Relaxed surfaces of Ra2SnO4 (I4/mmm)

Miller indices refer to the conventional cell with roughly a = 4.2 Å, c = 13.8 Å. A slab's termination, or an adsorbate's site, needn't be the most stable one. Unless it was free, the lattice is the bulk crystal's, which may come from another functional.

A (001) slab (8 O, 4 Ra and 2 Sn atoms), relaxed in r2SCAN:
14
Lattice="4.2161 0 0 0 4.2161 0 0 0 26.9134" pbc="T T F"
O 0 0 7.983
Ra 2.108 2.108 8.023
Sn 0 0 10.019
O 2.108 0 10.019
O 0 2.108 10.019
Ra 2.108 2.108 12.029
O 0 0 12.085
O 2.108 2.108 14.828
Ra 0 0 14.884
O 2.108 0 16.895
O 0 2.108 16.895
Sn 2.108 2.108 16.894
Ra 0 0 18.89
O 2.108 2.108 18.93

A (112) slab (32 O, 16 Ra and 8 Sn atoms), relaxed in r2SCAN:
56
Lattice="7.4888 0 0 0 11.925 0 0 0 26.8593" pbc="T T F"
Sn 0.075 0 8.105
O 1.943 0 8.745
Ra 1.747 3.317 8.854
Ra 1.747 8.608 8.854
O 2.315 5.962 9.174
O 6.841 1.457 9.264
O 6.841 10.468 9.264
O 6.875 4.417 9.426
O 6.875 7.508 9.426
Ra 4.757 5.962 9.668
Ra 4.362 0 9.909
O 4.244 2.953 10.016
O 4.244 8.972 10.016
Sn 6.211 2.969 10.654
Sn 6.211 8.956 10.654
O 0.711 2.906 11.403
Ra 0.635 5.962 11.43
O 0.711 9.019 11.403
Ra 0.639 0 11.562
O 5.711 1.471 12.016
O 5.711 10.454 12.016
O 5.711 4.45 12.11
O 5.711 7.475 12.11
O 3.232 0 12.56
Ra 3.269 3.01 12.644
Ra 3.269 8.915 12.644
O 3.211 5.962 12.695
Sn 5.104 0 13.43
Sn 5.126 5.962 13.43
O 7.02 0 14.165
Ra 6.961 2.952 14.216
Ra 6.961 8.973 14.216
O 6.998 5.962 14.299
O 4.519 1.513 14.749
O 4.519 10.412 14.749
O 4.519 4.492 14.844
O 4.519 7.433 14.844
Ra 2.102 5.962 15.298
Ra 2.107 0 15.43
O 2.03 3.056 15.457
O 2.03 8.869 15.457
Sn 4.019 2.994 16.205
Sn 4.019 8.931 16.205
O 5.986 3.01 16.843
O 5.986 8.915 16.843
Ra 5.868 5.962 16.95
Ra 5.473 0 17.191
O 3.355 1.545 17.433
O 3.355 10.38 17.433
O 3.389 4.506 17.595
O 3.389 7.419 17.595
O 0.426 0 17.685
Ra 0.995 2.645 18.005
Ra 0.995 9.28 18.005
O 0.799 5.962 18.115
Sn 2.666 5.962 18.754

A (312) slab (64 O, 32 Ra and 16 Sn atoms), relaxed in r2SCAN with the first 46 atoms held:
112
Lattice="12.7568 0 0 -3.2187 14.6276 0 0 0 26.3907" pbc="T T F"
O 2.439 2.359 11.232
O 8.012 6.016 11.232
O 0.829 9.673 11.232
O 6.403 13.33 11.232
O -0.414 3.061 11.494
Ra 5.192 6.67 11.505
O -2.023 10.375 11.494
Ra 3.582 13.984 11.505
Sn 0.697 1.369 11.887
Sn -0.913 8.682 11.887
Ra 7.349 3.381 12.268
O 0.198 6.99 12.279
Ra 5.74 10.695 12.268
O -1.412 14.304 12.279
O 11.712 0.378 12.541
O 4.529 4.035 12.541
O 10.102 7.691 12.541
O 2.919 11.348 12.541
O 8.86 1.079 12.803
Ra 1.708 4.688 12.814
O 7.25 8.393 12.803
Ra 0.099 12.002 12.814
Sn 8.361 6.701 13.195
Sn 6.751 14.014 13.195
Ra 3.866 1.399 13.577
O 9.471 5.008 13.588
Ra 2.256 8.713 13.577
O 7.862 12.322 13.588
O 1.045 2.053 13.85
O 6.619 5.71 13.85
O -0.564 9.367 13.85
O 5.009 13.023 13.85
Ra 10.981 2.706 14.122
O 3.767 6.411 14.111
Ra 9.372 10.02 14.122
O 2.157 13.725 14.111
Sn 4.877 4.719 14.504
Sn 3.268 12.033 14.504
O 5.987 3.026 14.897
Ra -1.227 6.731 14.886
O 4.378 10.34 14.897
Ra -2.837 14.045 14.886
O 10.318 0.071 15.159
O 3.135 3.728 15.159
O 8.709 7.385 15.159
O 1.526 11.042 15.159
Sn 9.578 14.283 8.047
Ra 6.595 2.016 8.452
Ra 4.936 9.348 8.467
O 9.105 6.387 8.583
O 3.856 2.459 8.704
O 2.215 9.836 8.698
O -1.954 12.837 8.682
O 7.776 13.728 8.75
Ra 1.323 3.345 8.804
O 0.078 5.358 8.817
Ra -0.424 10.595 8.91
O 4.959 14.46 8.981
O 6.406 7.145 9.081
Sn 7.552 5.449 9.333
Sn 6 12.786 9.331
O 6.917 10.993 9.364
O 8.486 3.589 9.468
Ra 1.518 7.317 9.697
O 0.358 0.764 9.809
Ra -0.003 14.619 9.774
O 5.913 4.338 9.877
O -1.232 8.135 9.932
O 4.312 11.703 9.918
Ra 8.76 8.61 10.028
Ra 10.262 1.438 10.221
O 2.991 5.011 10.289
O 1.325 12.336 10.293
Sn 4.187 3.376 10.538
Sn 2.565 10.697 10.529
Ra 10.873 5.468 10.583
O 5.386 1.683 10.937
O 3.801 9.03 10.958
Ra 9.213 12.606 11.019
Ra 5.898 8.109 15.371
O -1.446 11.685 15.433
O 0.188 4.404 15.453
Ra 7.458 0.619 15.808
Sn 1.387 2.711 15.853
Sn -0.21 10.018 15.862
O 2.582 1.077 16.102
O 1.03 8.379 16.098
Ra 8.069 4.65 16.17
Ra 6.352 12.105 16.362
O -0.339 1.749 16.514
O -1.957 9.012 16.473
O 3.587 12.58 16.458
O 5.215 5.323 16.582
Ra 2.358 6.096 16.617
Ra 0.837 13.398 16.694
O 9.845 2.498 16.923
O 8.195 9.722 17.027
Sn 10.778 0.638 17.058
Sn 9.112 7.929 17.06
O 8.706 13.57 17.31
O 10.153 6.255 17.41
Ra 2.779 10.12 17.48
O 5.495 0.729 17.574
Ra 4.251 2.742 17.586
O 7.336 6.987 17.641
O 1.718 3.628 17.687
O 4.309 7.878 17.708
O 0.14 10.879 17.693
O 6.007 14.328 17.808
Ra 11.736 4.071 17.939
Ra 10.175 11.367 17.923
Sn 5.533 6.432 18.344

A (211) slab (48 O, 24 Ra and 12 Sn atoms), relaxed in r2SCAN:
84
Lattice="9.4275 0 0 -3.771 13.8683 0 0 0 27.128" pbc="T T F"
O -1.983 13.805 8.158
Ra -0.059 4.829 8.346
O 2.761 5.291 8.405
Ra 2.863 11.915 8.415
O 3.105 8.993 8.452
O 0.133 2.242 8.931
O 7.411 6.799 8.946
Sn 2.712 7.159 8.957
O 0.996 13.784 9.003
Sn 0.079 0.177 9.086
Ra 3.037 1.962 9.168
O 5.406 11.955 9.204
Ra 5.808 9.126 9.492
O 0.927 7.078 9.81
O 7.598 0.22 9.856
Ra -0.946 12.124 10.003
Ra 5.689 5.057 10.119
O 3.862 7.106 10.598
O -1.039 9.298 10.571
O 5.613 2.393 10.678
Sn -1.007 7.235 10.663
Sn 5.686 0.336 10.751
O 0.937 0.224 10.943
O -0.878 5.124 10.936
O 2.016 12.078 11.026
Ra 8.478 2.403 11.485
Ra 1.779 9.372 11.459
O 3.773 0.377 11.73
O 6.576 7.279 11.689
Ra 1.845 5.314 11.991
Ra 4.723 12.28 12.013
O 4.707 9.469 12.189
O 1.88 2.593 12.503
O -0.033 7.418 12.549
Sn 4.71 7.452 12.576
Sn 1.929 0.539 12.703
O 6.642 0.489 12.666
O 4.692 5.398 12.78
O -1.855 12.354 13.021
Ra 4.708 2.619 13.302
Ra -1.895 9.551 13.288
O 2.798 7.571 13.408
O 0.031 0.645 13.72
Ra 7.547 5.597 13.826
Ra 0.953 12.533 13.84
O 0.912 9.73 14.107
O 7.564 2.818 14.348
Sn 0.899 7.677 14.425
O 5.614 7.727 14.462
O 2.861 0.798 14.579
Sn 7.546 0.764 14.552
O 0.948 5.623 14.625
O 3.778 12.615 14.939
Ra 0.983 2.902 15.137
Ra 3.762 9.804 15.115
O 5.68 0.937 15.439
O -0.945 7.839 15.398
Ra 3.777 5.813 15.643
Ra -2.721 12.712 15.669
O 6.469 10.007 16.102
O 3.706 3.092 16.192
O 1.891 7.992 16.185
Sn 6.57 7.88 16.377
Sn 3.835 0.98 16.465
O 8.394 1.11 16.53
O 6.642 5.823 16.45
O 0.096 12.787 16.557
Ra 6.566 3.158 17.009
Ra 0.003 9.96 17.125
O 1.901 1.138 17.318
O 4.658 7.996 17.272
Ra 2.676 12.958 17.636
O 3.079 10.129 17.924
Ra -0.209 6.254 17.96
Sn 2.75 8.039 18.042
O -1.939 8.3 18.125
Sn 0.117 1.057 18.171
O 4.844 1.417 18.182
O 2.695 5.974 18.197
O 0.067 2.925 18.723
Ra 5.621 10.169 18.713
O 5.38 13.091 18.676
Ra 2.887 3.387 18.782
O 1.04 8.279 18.97

A (111) slab (64 O, 32 Ra and 16 Sn atoms), relaxed in r2SCAN with the first 42 atoms held:
112
Lattice="11.925 0 0 -2.9812 14.0593 0 0 0 27.5738" pbc="T T F"
O 0 4.066 11.893
Ra 2.981 4.123 11.905
O 5.962 4.066 11.893
Ra 8.944 4.123 11.905
Sn 0 6.081 12.33
Sn 5.962 6.081 12.33
O -1.491 13.111 12.33
O 1.491 13.111 12.33
O 4.472 13.111 12.33
O 7.453 13.111 12.33
Ra 2.981 8.039 12.755
Ra 8.944 8.039 12.755
O 0 8.096 12.767
O 5.962 8.096 12.767
O 2.981 10.78 13.35
O 8.944 10.78 13.35
Ra 0 10.837 13.362
Ra 5.962 10.837 13.362
O 1.491 5.765 13.787
O 4.472 5.765 13.787
O 7.453 5.765 13.787
O 10.434 5.765 13.787
Sn 2.981 12.795 13.787
Sn 8.944 12.795 13.787
Ra 2.981 0.694 14.212
Ra 8.944 0.694 14.212
O 0 0.751 14.224
O 5.962 0.751 14.224
O 2.981 3.434 14.806
O 8.944 3.434 14.806
Ra 0 3.491 14.819
Ra 5.962 3.491 14.819
Sn 2.981 5.449 15.244
Sn 8.944 5.449 15.244
O -1.491 12.479 15.244
O 1.491 12.479 15.244
O 4.472 12.479 15.244
O 7.453 12.479 15.244
Ra 0 7.407 15.668
Ra 5.962 7.407 15.668
O 2.981 7.464 15.681
O 8.944 7.464 15.681
Sn 0.018 0.131 8.088
O 1.217 6.898 8.243
O 7.277 7.06 8.229
Ra 8.57 1.755 8.445
O 0.035 2.089 8.364
Ra 3.396 1.775 8.453
O 6 2.422 8.701
Ra -0.022 4.687 8.929
Ra 5.963 4.884 8.904
O 3.153 4.73 9.002
O 9.082 4.762 8.995
Sn 2.8 6.673 9.449
O -1.531 13.677 9.381
O 7.509 13.702 9.373
Sn 8.81 6.708 9.477
O 1.442 13.71 9.499
O 4.543 13.697 9.493
O 3.131 8.643 9.738
Ra 0.022 8.725 9.809
O 9.143 8.671 9.833
Ra 5.91 8.751 9.827
Ra 2.984 11.631 10.21
Ra 8.959 11.393 10.478
O -0.053 11.308 10.604
O 6.062 11.306 10.607
O 4.526 6.445 10.792
O 10.515 6.415 10.775
Sn 5.973 13.347 10.848
Sn 0.003 13.351 10.847
O 1.558 6.371 11.018
O 7.51 6.394 10.999
Ra 5.97 1.263 11.244
O 2.899 1.388 11.188
O 9.026 1.388 11.189
Ra 0.003 1.327 11.368
Ra 2.987 10.202 16.206
Ra 8.949 10.27 16.33
O 0.082 10.141 16.381
O 5.88 10.144 16.389
O 10.493 5.134 16.577
O 4.538 5.164 16.554
Sn 0.011 12.24 16.726
Sn 5.965 12.243 16.726
O 1.566 5.112 16.796
O 7.514 5.084 16.786
O 3.084 0.222 16.972
O 8.886 0.226 16.963
Ra 5.967 0.136 17.098
Ra 8.957 13.962 17.361
Ra 8.946 2.784 17.739
Ra 2.953 2.801 17.773
O 0.184 2.87 17.796
O 6.119 2.872 17.777
Sn -0.134 4.84 18.108
Sn 5.783 4.839 18.112
O -1.419 11.888 18.081
O 7.402 11.885 18.076
O 1.547 11.875 18.2
O 4.43 11.926 18.192
O 0.147 6.785 18.578
Ra 2.977 6.836 18.644
O 6.127 6.784 18.573
Ra 8.931 6.654 18.672
O 8.977 9.111 18.873
Ra -0.372 9.768 19.126
Ra 6.37 9.765 19.121
O 3.049 9.438 19.199
O 4.21 4.598 19.321
O 10.25 4.506 19.358
Sn 3.004 11.396 19.486

A (211) slab (24 O, 12 Ra and 6 Sn atoms), relaxed in r2SCAN with the first 16 atoms held:
42
Lattice="7.4888 0 0 -3.5605 8.7293 0 0 0 26.8556" pbc="T T F"
Ra 2.09 6.962 11.424
O 5.709 3.347 11.696
Ra -1.723 8.461 11.968
O 4.411 0.781 12.35
Sn 6.302 1.552 12.63
O 4.522 5.917 12.63
O 0.705 2.324 12.91
Ra 3.277 3.373 13.292
O 3.335 8.487 13.564
Ra -0.536 4.872 13.836
O 2.037 5.922 14.218
O 5.709 2.328 14.498
Sn 3.928 6.693 14.498
O -1.669 7.464 14.778
Ra 0.904 8.514 15.16
O 4.522 4.899 15.432
O -0.603 1.656 8.114
Ra -0.565 6.911 8.409
O 1.88 7.962 8.911
O -1.655 4.451 8.979
Sn 3.786 8.714 9.021
O 1.888 0.476 9.137
Ra 4.503 1.993 9.198
Ra 0.6 3.27 9.889
O 4.47 6.958 9.894
O 3.181 4.268 10.718
Sn 5.062 5.121 10.694
O 6.984 0.781 10.895
O -0.522 6 11.14
Ra 0.711 1.347 15.462
O 3.261 2.197 16.249
Sn 5.19 3.137 16.38
O 3.349 7.321 16.514
O -0.418 3.97 16.583
Ra 2.137 4.838 16.905
O 5.801 1.33 17.296
Ra -1.658 6.204 17.597
O 4.415 3.933 18.138
Sn 2.978 8.433 18.137
O 1.227 7.721 18.65
O -2.667 8.703 18.704
Ra 3.393 1.428 18.781

A (312) slab (32 O, 16 Ra and 8 Sn atoms), relaxed in r2SCAN with the first 23 atoms held:
56
Lattice="7.4888 0 0 2.7415 12.4587 0 0 0 26.009" pbc="T T F"
Ra 3.277 2.676 11.123
O 8.339 8.885 11.112
Sn 2.741 9.605 11.505
Ra 6.953 4.076 11.887
O 4.633 10.326 11.898
O 5.709 1.462 12.159
O 3.335 7.691 12.159
O 2.037 5.056 12.421
Ra 7.206 11.306 12.432
Sn 3.928 5.777 12.814
Ra 0.651 0.248 13.195
O 5.82 6.498 13.206
O 4.522 3.863 13.468
O 9.637 10.092 13.468
O 3.224 1.228 13.73
Ra 8.392 7.478 13.741
Sn 5.115 1.949 14.122
O 7.007 2.67 14.515
Ra 4.579 8.879 14.504
O 5.709 0.035 14.777
O 3.335 6.264 14.777
Ra 2.09 3.65 15.05
O 7.152 9.859 15.038
Ra 8.12 3.023 8.08
O 7.093 0.434 8.335
O 4.376 6.455 8.273
O 6.282 9.809 8.434
Ra 8.516 10.554 8.5
O 3.066 3.983 8.72
Sn 4.966 4.722 8.984
O 6.971 5.232 9.095
Ra 4.651 11.666 9.32
O 5.686 2.865 9.492
O 3.24 9.209 9.555
Ra 2.097 6.587 9.681
O 4.442 0.143 9.917
Sn 6.293 0.973 10.168
Ra 5.691 7.943 10.221
O 0.683 1.828 10.572
O 4.548 5.24 10.92
O 9.666 11.565 10.935
Sn 9.088 10.582 15.481
O 3.465 11.429 15.729
Ra 5.839 5.074 15.806
O 2.156 8.65 16.098
O 4.642 2.419 16.21
Ra 6.02 12.24 16.244
O 8.412 6.269 16.635
Sn 2.885 6.769 16.679
O 4.743 7.444 17.017
Ra 6.977 1.009 17.128
O 3.431 4.841 17.262
O 8.307 11.101 17.313
O 1.961 2.066 17.35
Ra 7.262 8.568 17.538
Sn 3.633 2.957 18.019

A (323) slab (80 O, 40 Ra and 20 Sn atoms), relaxed in r2SCAN with the first 50 atoms held:
140
Lattice="11.2776 0 0 -1.0877 19.1141 0 0 0 27.3628" pbc="T T F"
Ra 2.964 5.527 11.911
Ra 2.42 15.084 11.911
O 1.182 0.532 11.982
Sn 6.549 5.311 11.982
O 0.638 10.089 11.982
Sn 6.005 14.868 11.982
Ra 10.134 5.095 12.053
Ra 9.59 14.652 12.053
O 5.293 3.757 12.492
O 3.003 8.364 12.548
O 4.749 13.314 12.492
O 2.459 17.921 12.548
O 1.256 3.413 12.605
O 0.712 12.971 12.605
Ra 7.693 2.076 13.044
Ra 7.149 11.633 13.044
Sn 0 1.86 13.115
O 5.367 6.638 13.115
Sn -0.544 11.417 13.115
O 4.823 16.196 13.115
Ra 3.585 1.644 13.186
Ra 3.041 11.201 13.186
O 10.022 0.306 13.625
O 9.478 9.863 13.625
O 7.731 4.913 13.681
O 5.441 9.52 13.738
O 7.187 14.47 13.681
O 4.897 19.077 13.738
O 10.095 3.188 14.248
Sn 4.185 7.966 14.248
Ra 0.6 8.182 14.177
O 9.552 12.745 14.248
Sn 3.641 17.523 14.248
Ra 0.056 17.739 14.177
Ra 7.769 7.75 14.319
Ra 7.226 17.307 14.319
O 1.182 1.462 14.814
O 2.929 6.413 14.758
O 0.638 11.019 14.814
O 2.385 15.97 14.758
O 10.169 6.069 14.871
O 9.625 15.626 14.871
Ra 5.329 4.731 15.31
Ra 4.785 14.288 15.31
Sn 8.913 4.515 15.381
O 3.003 9.294 15.381
Sn 8.369 14.072 15.381
O 2.459 18.851 15.381
Ra 1.22 4.3 15.452
Ra 0.677 13.857 15.452
O 6.967 13.001 8.238
O 7.506 3.384 8.266
O 8.631 16.91 8.452
Sn 4.111 6.044 8.611
Sn 3.541 15.562 8.636
Ra 0.002 16.086 8.593
Ra 7.854 5.762 8.697
Ra 0.661 6.41 8.66
Ra 7.451 15.136 8.668
O 10.124 1.532 8.75
O 9.472 10.883 8.757
O 2.762 4.617 9.075
O 2.273 14.071 9.087
O 0.121 18.654 9.241
O 10.103 4.537 9.341
O 0.612 9.031 9.252
O 9.631 13.83 9.366
Ra 0.557 11.839 9.534
Ra 1.143 2.307 9.606
Ra 5.37 2.741 9.639
Sn 8.846 2.734 9.653
O 3.129 7.426 9.739
Sn 8.353 12.181 9.723
Ra 4.743 12.314 9.714
O 2.585 16.963 9.731
O 5.437 5.651 10.146
O 4.89 15.18 10.143
O 7.563 1.223 10.406
O 6.959 10.781 10.363
O 3.712 0.794 10.499
O 3.139 10.372 10.49
Ra 8.929 18.663 10.583
Ra 9.547 9.07 10.725
Sn 1.866 8.803 10.812
Sn 1.318 18.359 10.824
O 7.755 4.05 10.932
O 7.205 13.569 10.905
Ra 5.418 8.606 10.984
Ra 4.895 18.168 10.951
O 0.663 7.116 11.285
O 0.132 16.67 11.277
O 10.099 2.343 11.446
O 7.752 6.899 11.406
O 7.216 16.4 11.391
O 9.518 11.799 11.473
O 5.396 7.497 15.861
O 4.857 17.046 15.859
O 7.696 3.006 15.992
O 7.157 12.543 15.956
O 3.511 2.692 16.105
O 2.929 12.262 16.13
Ra 10.017 1.237 16.384
Ra 9.461 10.792 16.395
Sn 2.297 1.016 16.537
Sn 1.758 10.572 16.542
O 7.825 5.873 16.586
O 7.285 15.418 16.594
Ra 5.907 0.844 16.807
O 0.445 8.996 16.832
Ra 5.364 10.411 16.802
O -0.11 18.547 16.838
O 7.977 8.57 17.114
O 9.555 13.714 17.088
O 7.44 18.111 17.117
O 10.067 4.158 17.164
Sn 6.502 7.218 17.534
Sn 5.961 16.755 17.536
O 1.025 2.394 17.623
Ra 10.217 7.058 17.592
Ra 9.653 16.62 17.633
Ra 3.031 7.544 17.825
O 0.432 11.879 17.77
Ra 2.487 17.11 17.831
O 3.427 0.66 18.144
O 5.533 5.529 18.138
O 2.893 10.214 18.144
O 4.971 15.084 18.139
O 1.293 5.365 18.233
O 0.799 14.893 18.282
O 5.398 8.39 18.644
Sn -0.458 13.421 18.629
Sn 0.103 3.822 18.714
Ra 7.624 4.042 18.742
O 4.871 17.931 18.654
O 5.973 2.431 18.847
Ra 7.133 13.55 18.82
Ra 3.629 3.205 18.899
O 5.422 11.942 18.902
Ra 3.082 12.768 18.929
O 9.568 13.477 20.058

A (323) slab (80 O, 40 Ra and 20 Sn atoms), relaxed in r2SCAN with the first 50 atoms held:
140
Lattice="11.2776 0 0 -1.0877 19.1141 0 0 0 27.3628" pbc="T T F"
Ra 2.964 5.527 11.911
Ra 2.42 15.084 11.911
O 1.182 0.532 11.982
Sn 6.549 5.311 11.982
O 0.638 10.089 11.982
Sn 6.005 14.868 11.982
Ra 10.134 5.095 12.053
Ra 9.59 14.652 12.053
O 5.293 3.757 12.492
O 3.003 8.364 12.548
O 4.749 13.314 12.492
O 2.459 17.921 12.548
O 1.256 3.413 12.605
O 0.712 12.971 12.605
Ra 7.693 2.076 13.044
Ra 7.149 11.633 13.044
Sn 0 1.86 13.115
O 5.367 6.638 13.115
Sn -0.544 11.417 13.115
O 4.823 16.196 13.115
Ra 3.585 1.644 13.186
Ra 3.041 11.201 13.186
O 10.022 0.306 13.625
O 9.478 9.863 13.625
O 7.731 4.913 13.681
O 5.441 9.52 13.738
O 7.187 14.47 13.681
O 4.897 19.077 13.738
O 10.095 3.188 14.248
Sn 4.185 7.966 14.248
Ra 0.6 8.182 14.177
O 9.552 12.745 14.248
Sn 3.641 17.523 14.248
Ra 0.056 17.739 14.177
Ra 7.769 7.75 14.319
Ra 7.226 17.307 14.319
O 1.182 1.462 14.814
O 2.929 6.413 14.758
O 0.638 11.019 14.814
O 2.385 15.97 14.758
O 10.169 6.069 14.871
O 9.625 15.626 14.871
Ra 5.329 4.731 15.31
Ra 4.785 14.288 15.31
Sn 8.913 4.515 15.381
O 3.003 9.294 15.381
Sn 8.369 14.072 15.381
O 2.459 18.851 15.381
Ra 1.22 4.3 15.452
Ra 0.677 13.857 15.452
O 6.988 12.821 8.227
O 7.506 3.388 8.267
O 8.84 16.937 8.445
Sn 4.11 6.043 8.611
Ra 7.389 15.182 8.603
Ra 0.002 16.074 8.55
O 10.125 1.543 8.743
Ra 7.849 5.775 8.701
Ra 0.659 6.409 8.659
Sn 3.538 15.562 8.651
O 9.486 10.869 8.773
O 2.764 4.616 9.076
O 2.301 14.054 9.098
O 0.15 18.672 9.231
O 10.095 4.543 9.342
O 0.602 9.02 9.259
O 9.619 13.826 9.357
Ra 1.153 2.307 9.614
Ra 5.368 2.738 9.638
Ra 0.553 11.853 9.557
Sn 8.851 2.74 9.655
O 3.121 7.419 9.737
Sn 8.327 12.188 9.697
Ra 4.776 12.305 9.691
O 2.597 16.971 9.738
O 5.439 5.646 10.144
O 4.887 15.204 10.15
O 7.564 1.231 10.4
O 6.993 10.735 10.409
O 3.711 0.799 10.503
O 3.142 10.363 10.489
Ra 8.933 18.636 10.545
Ra 9.532 9.08 10.734
Sn 1.864 8.804 10.814
Sn 1.322 18.356 10.826
O 7.754 4.048 10.933
O 7.197 13.554 10.926
Ra 5.413 8.607 10.982
Ra 4.91 18.162 10.964
O 0.666 7.113 11.291
O 0.139 16.679 11.277
O 10.099 2.35 11.443
O 7.754 6.893 11.403
O 7.204 16.426 11.441
O 9.533 11.802 11.467
O 5.398 7.498 15.859
O 4.854 17.054 15.863
O 7.697 3.004 15.986
O 7.164 12.542 15.963
O 3.513 2.69 16.102
O 2.934 12.26 16.12
Ra 10.015 1.235 16.385
Ra 9.459 10.796 16.398
Sn 2.296 1.017 16.536
Sn 1.757 10.573 16.541
O 7.823 5.87 16.586
O 7.278 15.413 16.603
Ra 5.904 0.846 16.813
O 0.443 8.996 16.828
Ra 5.365 10.419 16.812
O -0.112 18.549 16.836
O 7.98 8.568 17.11
O 9.556 13.723 17.096
O 7.44 18.111 17.13
O 10.064 4.16 17.169
Sn 6.503 7.218 17.531
Sn 5.958 16.755 17.536
O 1.025 2.393 17.618
Ra 10.221 7.06 17.593
Ra 9.656 16.619 17.63
O 0.439 11.883 17.75
Ra 3.034 7.546 17.823
Ra 2.489 17.105 17.833
O 3.427 0.661 18.142
O 5.524 5.536 18.137
O 2.891 10.217 18.142
O 4.94 15.1 18.139
O 1.295 5.364 18.223
O 0.798 14.895 18.284
O 5.409 8.392 18.648
Sn -0.45 13.415 18.631
Sn 0.108 3.821 18.715
Ra 7.63 4.054 18.742
O 4.875 17.933 18.662
O 5.969 2.441 18.837
Ra 7.152 13.573 18.836
Ra 3.629 3.207 18.897
O 5.418 11.969 18.881
Ra 3.086 12.773 18.925
O 9.589 13.414 20.07

A (321) slab (36 O, 18 Ra and 9 Sn atoms), relaxed in r2SCAN with the first 26 atoms held:
63
Lattice="7.4888 0 0 1.5547 13.9954 0 0 0 26.9887" pbc="T T F"
O 6.895 1.019 11.455
Ra 5.766 8.795 11.625
O 8.339 9.886 11.863
O 5.709 3.691 12.038
Sn 2.741 10.688 12.038
O 4.633 11.49 12.213
Ra 7.206 12.581 12.451
O 4.522 6.363 12.621
Ra 1.838 0.144 12.79
O 4.411 1.235 13.028
Sn 6.302 2.037 13.203
O 3.335 9.035 13.203
O 0.705 2.839 13.378
Ra 3.277 3.93 13.616
O 2.148 11.707 13.786
Ra 6.953 5.488 13.956
O 2.037 6.579 14.193
O 6.895 0.383 14.368
Sn 3.928 7.381 14.368
O 5.82 8.183 14.543
Ra 8.392 9.274 14.781
O 5.709 3.056 14.951
Ra 4.579 10.832 15.121
O 7.152 11.923 15.359
O 4.522 5.728 15.533
Sn 1.555 12.725 15.533
O 5.495 9.192 8.133
O 1.898 8.172 8.159
O 2.159 12.663 8.196
Ra 6.853 6.618 8.283
Sn 3.74 8.522 8.68
Ra 8.254 10.641 8.914
O 5.863 4.327 9.223
Ra 4.51 12.276 9.228
O 7.084 13.402 9.516
O 4.458 6.998 9.709
Sn 1.564 13.855 9.721
O 1.747 0.904 9.788
Ra 4.425 1.998 10.142
O 3.332 9.825 10.142
Ra 0.669 3.416 10.589
O 3.17 4.504 10.804
Sn 5.068 5.289 10.855
O 6.968 6.305 10.926
O 2.11 12.311 10.921
Ra 2.058 7.16 11.472
O 3.457 13.575 15.485
O 3.231 8.4 15.951
Ra 4.489 0.669 16.138
O 3.183 3.522 16.554
O 2.154 10.991 16.638
Ra 0.574 1.976 16.67
Sn 5.169 4.025 16.655
O 6.914 5.1 16.802
Ra 2.052 5.951 17.192
O 8.35 13.637 17.201
Ra 5.848 7.59 17.596
O 5.714 2.501 17.748
Sn 2.894 9.334 17.736
O 8.362 8.88 17.777
O 4.768 10.162 17.782
Ra 7.311 11.357 18.138
O 3.451 7.663 18.671
